Relaxed crystal structures

Mn2PtTe (I4/mmm), relaxed in r2SCAN+rVV10:
{"group": "I4/mmm", "cell": {"a": 4.015, "c": 20.235}, "sites": [["Pt", "2a", 0, 0, 0], ["Pt", "2b", 0, 0, 0.5], ["Mn", "8g", 0, 0.5, 0.0895], ["Te", "4e", 0, 0, 0.3193]]}

Mn2Sn (Fm-3m), relaxed in r2SCAN+rVV10:
{"group": "Fm-3m", "cell": {"a": 6.364}, "sites": [["Sn", "4a", 0, 0, 0], ["Mn", "8c", 0.25, 0.25, 0.25]]}

MnFeTe2 (Pmma), relaxed in r2SCAN+rVV10:
{"group": "Pmma", "cell": {"a": 6.434, "b": 4.004, "c": 7.08}, "sites": [["Mn", "2a", 0, 0, 0], ["Fe", "2d", 0, 0.5, 0.5], ["Te", "2e", 0.25, 0, 0.3387], ["Te", "2f", 0.25, 0.5, 0.8255]]}

Mn6As2Te3 (Cmme), relaxed in r2SCAN+rVV10:
{"group": "Cmme", "cell": {"a": 30.146, "b": 6.037, "c": 5.895}, "sites": [["Mn", "4a", 0.25, 0, 0], ["Mn", "4b", 0.25, 0, 0.5], ["Mn", "8h", 0.1542, 0, 0], ["Mn", "8h", 0.0517, 0, 0], ["As", "8n", 0.2024, 0.25, 0.2481], ["Te", "8n", 0.1032, 0.25, 0.7223], ["Te", "4g", 0, 0.25, 0.2757]]}

Mn11As4Te5 (Cmme), relaxed in r2SCAN+rVV10:
{"group": "Cmme", "cell": {"a": 54.134, "b": 6.028, "c": 5.889}, "sites": [["Mn", "4a", 0.25, 0, 0], ["Mn", "8h", 0.1969, 0, 0], ["Mn", "8i", 0.197, 0, 0.5], ["Mn", "8h", 0.1435, 0, 0], ["Mn", "8h", 0.0864, 0, 0], ["Mn", "8h", 0.0288, 0, 0], ["As", "8n", 0.2234, 0.25, 0.2487], ["As", "8n", 0.1704, 0.25, 0.7517], ["Te", "8n", 0.1151, 0.25, 0.2781], ["Te", "8n", 0.0576, 0.25, 0.7238], ["Te", "4g", 0, 0.25, 0.2763]]}

Mn6P2Te3 (Cmme), relaxed in r2SCAN+rVV10:
{"group": "Cmme", "cell": {"a": 29.855, "b": 5.926, "c": 5.746}, "sites": [["Mn", "4a", 0.25, 0, 0], ["Mn", "4b", 0.25, 0, 0.5], ["Mn", "8h", 0.1575, 0, 0], ["Mn", "8h", 0.0529, 0, 0], ["P", "8n", 0.2056, 0.25, 0.239], ["Te", "8n", 0.1055, 0.25, 0.7159], ["Te", "4g", 0, 0.25, 0.2812]]}

Mn2P (P-62m), relaxed in r2SCAN+rVV10:
{"group": "P-62m", "cell": {"a": 6.139, "c": 3.382}, "sites": [["Mn", "3f", 0.2564, 0, 0], ["Mn", "3g", 0.5931, 0, 0.5], ["P", "2c", "1/3", "2/3", 0], ["P", "1b", 0, 0, 0.5]]}

Mn12As3NTe6 (Cm), relaxed in r2SCAN+rVV10:
{"group": "Cm", "cell": {"a": 29.767, "b": 5.901, "c": 5.723, "beta": 91.62}, "sites": [["Mn", "4b", 0.054, 0.252, 0], ["Mn", "4b", 0.1604, 0.2325, 0.0375], ["Mn", "4b", 0.247, 0.2318, -0.0277], ["Mn", "4b", 0.2381, 0.2338, 0.4425], ["Mn", "4b", 0.3422, 0.252, -0.0287], ["Mn", "4b", 0.4477, 0.25, -0.0109], ["Te", "2a", 0.0016, 0, 0.2771], ["Te", "2a", 0.1071, 0, 0.7297], ["N", "2a", 0.2106, 0, 0.1781], ["As", "2a", 0.2935, 0, 0.7024], ["Te", "2a", 0.3943, 0, 0.2634], ["Te", "2a", 0.5003, 0, 0.7113], ["Te", "2a", 0.6069, 0, 0.2963], ["As", "2a", 0.6977, 0, 0.7363], ["As", "2a", 0.7929, 0, 0.2294], ["Te", "2a", 0.8951, 0, 0.6958]]}

Mn12As3PTe6 (Cm), relaxed in r2SCAN+rVV10:
{"group": "Cm", "cell": {"a": 30.063, "b": 6.009, "c": 5.856, "beta": 90.4}, "sites": [["Mn", "4b", 0.0523, 0.2504, 0], ["Mn", "4b", 0.1553, 0.247, 0.0076], ["Mn", "4b", 0.2496, 0.2473, -0.009], ["Mn", "4b", 0.2474, 0.2472, 0.4874], ["Mn", "4b", 0.3451, 0.2503, -0.0067], ["Mn", "4b", 0.4482, 0.25, -0.0031], ["Te", "2a", 0.0004, 0, 0.2756], ["Te", "2a", 0.104, 0, 0.7233], ["P", "2a", 0.2051, 0, 0.2279], ["As", "2a", 0.2969, 0, 0.7396], ["Te", "2a", 0.3964, 0, 0.2742], ["Te", "2a", 0.5002, 0, 0.7212], ["Te", "2a", 0.6041, 0, 0.2822], ["As", "2a", 0.7011, 0, 0.7467], ["As", "2a", 0.7966, 0, 0.2428], ["Te", "2a", 0.8964, 0, 0.7159]]}
